Relaxed surfaces of Se3Ba2Bi6O8 (P-4m2)

Miller indices refer to the conventional cell with roughly a = 5.7 Å, c = 12.2 Å. A slab's termination, or an adsorbate's site, needn't be the most stable one. Unless it was free, the lattice is the bulk crystal's, which may come from another functional.

A (001) slab (4 Ba, 12 Bi, 16 O and 6 Se atoms), relaxed in r2SCAN+rVV10:
38
Lattice="7.9102 0 0 0 7.9102 0 0 0 28.7465" pbc="T T F"
Se 0 0 8.34
Ba 1.955 1.955 9.804
Ba 5.955 5.955 9.804
Bi 6.033 1.877 10.267
Bi 1.877 6.033 10.267
O 4.042 1.939 11.311
O 5.971 3.868 11.311
O 1.939 4.042 11.311
O 3.868 5.971 11.311
O 5.933 0.059 11.393
O 7.851 1.978 11.393
O 0.059 5.933 11.393
O 1.978 7.851 11.393
Bi 3.955 3.955 12.484
Bi 3.955 0 12.597
Bi 0 3.955 12.597
Bi 0 0 12.655
Se 1.988 1.988 14.254
Se 5.922 5.922 14.254
Se 5.943 1.967 14.493
Se 1.967 5.943 14.493
Bi 3.955 0 16.15
Bi 0 3.955 16.15
Bi 3.955 3.955 16.091
Bi 0 0 16.263
O 2.016 0.087 17.435
O 0.087 2.016 17.435
O 3.896 1.977 17.353
O 1.977 3.896 17.353
O 5.933 4.014 17.353
O 4.014 5.933 17.353
O 7.823 5.894 17.435
O 5.894 7.823 17.435
Bi 2.078 2.078 18.48
Bi 5.832 5.832 18.48
Ba 5.91 2 18.942
Ba 2 5.91 18.942
Se 3.955 3.955 20.406

A (103) slab (8 Ba, 24 Bi, 32 O and 12 Se atoms), relaxed in r2SCAN+rVV10 with the first 32 atoms held:
76
Lattice="5.5934 0 0 0 21.194 0 0 0 28.3445" pbc="T T F"
Se 0 7.909 11.598
Se 0 18.576 11.69
Ba 0 4.554 11.828
Bi 0 11.591 11.792
O 1.358 13.292 11.81
O 4.235 13.292 11.81
Bi 0 15.19 11.879
Bi 2.797 19.588 13.001
O 1.461 0.293 13.107
O 4.133 0.293 13.107
Bi 2.797 2.012 13.111
Ba 2.797 9.049 13.076
Se 2.797 16.22 13.214
O 1.358 11.177 13.443
O 4.235 11.177 13.443
Bi 2.797 12.994 13.611
Bi 0 17.393 14.734
O 1.461 19.209 14.864
O 4.133 19.209 14.864
Se 0 3.48 15.014
Se 0 14.148 15.106
Ba 0 0.125 15.245
Bi 0 7.163 15.209
O 1.358 8.864 15.227
O 4.235 8.864 15.227
Bi 0 10.761 15.295
Bi 2.797 15.16 16.418
Ba 2.797 4.62 16.492
O 1.461 17.058 16.524
O 4.133 17.058 16.524
Bi 2.797 18.777 16.528
Se 2.797 11.792 16.631
Bi 0 5.086 8.022
O 1.383 6.81 8.08
O 4.211 6.81 8.08
Ba 0 8.851 8.405
Bi 0 16.026 8.369
Se 0 1.734 8.467
O 1.333 17.751 8.493
O 4.26 17.751 8.493
Se 0 12.076 8.568
Bi 0 19.442 8.972
Bi 2.797 2.623 9.547
O 1.463 4.644 9.631
O 4.13 4.644 9.631
Bi 2.797 6.417 9.613
Ba 2.797 13.383 9.584
Se 2.797 20.591 9.945
O 1.341 15.568 10.009
O 4.253 15.568 10.009
Bi 2.797 17.362 10.14
Bi 0 0.745 11.242
O 1.476 2.452 11.451
O 4.117 2.452 11.451
O 1.344 6.739 16.863
O 4.249 6.739 16.863
Bi 2.797 8.449 17.044
Bi 0 12.988 18.163
Se 0 9.808 18.435
O 1.466 14.836 18.383
O 4.127 14.836 18.383
Ba 0 16.924 18.581
Se 0 20.234 18.641
Bi 0 2.658 18.707
O 1.339 4.455 18.706
O 4.255 4.455 18.706
Bi 0 6.486 18.748
Bi 2.797 10.854 19.315
O 1.462 12.583 19.836
O 4.131 12.583 19.836
Se 2.797 7.353 19.883
Bi 2.797 14.237 19.987
Ba 2.797 0.235 20.14
O 1.459 2.285 20.201
O 4.134 2.285 20.201
Bi 2.797 4.083 20.292
